Relaxed crystal structures

ScAu (Pm-3m), relaxed in r2SCAN:
{"group": "Pm-3m", "cell": {"a": 3.384}, "sites": [["Sc", "1a", 0, 0, 0], ["Au", "1b", 0.5, 0.5, 0.5]]}

ScAu2In (Fm-3m), relaxed in r2SCAN:
{"group": "Fm-3m", "cell": {"a": 6.738}, "sites": [["Sc", "4a", 0, 0, 0], ["In", "4b", 0.5, 0.5, 0.5], ["Au", "8c", 0.25, 0.25, 0.25]]}

ScAu2 (I4/mmm), relaxed in r2SCAN:
{"group": "I4/mmm", "cell": {"a": 3.542, "c": 8.757}, "sites": [["Sc", "2a", 0, 0, 0], ["Au", "4e", 0, 0, 0.3368]]}

LiScAu2 (Fm-3m), relaxed in r2SCAN:
{"group": "Fm-3m", "cell": {"a": 6.53}, "sites": [["Sc", "4a", 0, 0, 0], ["Li", "4b", 0.5, 0.5, 0.5], ["Au", "8c", 0.25, 0.25, 0.25]]}

Sc2PdAu (Fm-3m), relaxed in r2SCAN:
{"group": "Fm-3m", "cell": {"a": 6.68}, "sites": [["Au", "4a", 0, 0, 0], ["Pd", "4b", 0.5, 0.5, 0.5], ["Sc", "8c", 0.25, 0.25, 0.25]]}

Sc2PtAu (Fm-3m), relaxed in r2SCAN:
{"group": "Fm-3m", "cell": {"a": 6.666}, "sites": [["Au", "4a", 0, 0, 0], ["Pt", "4b", 0.5, 0.5, 0.5], ["Sc", "8c", 0.25, 0.25, 0.25]]}

LuScPtAu (F-43m), relaxed in r2SCAN:
{"group": "F-43m", "cell": {"a": 6.792}, "sites": [["Au", "4a", 0, 0, 0], ["Pt", "4b", 0.5, 0.5, 0.5], ["Sc", "4c", 0.25, 0.25, 0.25], ["Lu", "4d", 0.75, 0.75, 0.75]]}

Sc2PtAu (P4/mmm), relaxed in r2SCAN:
{"group": "P4/mmm", "cell": {"a": 3.322, "c": 6.719}, "sites": [["Pt", "1a", 0, 0, 0], ["Au", "1b", 0, 0, 0.5], ["Sc", "2h", 0.5, 0.5, 0.2399]]}

Sc2PtAu (P4/mmm), relaxed in PBEsol:
{"group": "P4/mmm", "cell": {"a": 3.295, "c": 6.671}, "sites": [["Pt", "1a", 0, 0, 0], ["Au", "1b", 0, 0, 0.5], ["Sc", "2h", 0.5, 0.5, 0.24]]}

ScAuGe (P63mc), relaxed in PBEsol:
{"group": "P6_3mc", "cell": {"a": 4.31, "c": 6.786}, "sites": [["Sc", "2a", 0, 0, 0], ["Au", "2b", "1/3", "2/3", 0.6973], ["Ge", "2b", "1/3", "2/3", 0.2954]]}

ScMgAu2 (Fm-3m), relaxed in PBEsol:
{"group": "Fm-3m", "cell": {"a": 6.605}, "sites": [["Sc", "4a", 0, 0, 0], ["Mg", "4b", 0.5, 0.5, 0.5], ["Au", "8c", 0.25, 0.25, 0.25]]}

Sc2PtAu (P4/mmm), relaxed in r2SCAN:
{"group": "P4/mmm", "cell": {"a": 4.714, "c": 3.331}, "sites": [["Pt", "1a", 0, 0, 0], ["Au", "1c", 0.5, 0.5, 0], ["Sc", "2e", 0, 0.5, 0.5]]}

Sc2Au (Pnma), relaxed in PBEsol:
{"group": "Pnma", "cell": {"a": 6.466, "b": 4.628, "c": 8.287}, "sites": [["Sc", "4c", 0.8437, 0.25, 0.0776], ["Sc", "4c", 0.9842, 0.25, 0.6863], ["Au", "4c", 0.2585, 0.25, 0.0985]]}

Sc2PtAu (P4/mmm), relaxed in r2SCAN:
{"group": "P4/mmm", "cell": {"a": 3.332, "c": 13.348}, "sites": [["Sc", "1a", 0, 0, 0], ["Sc", "1b", 0, 0, 0.5], ["Sc", "2g", 0, 0, 0.2403], ["Pt", "2h", 0.5, 0.5, 0.1209], ["Au", "2h", 0.5, 0.5, 0.3703]]}
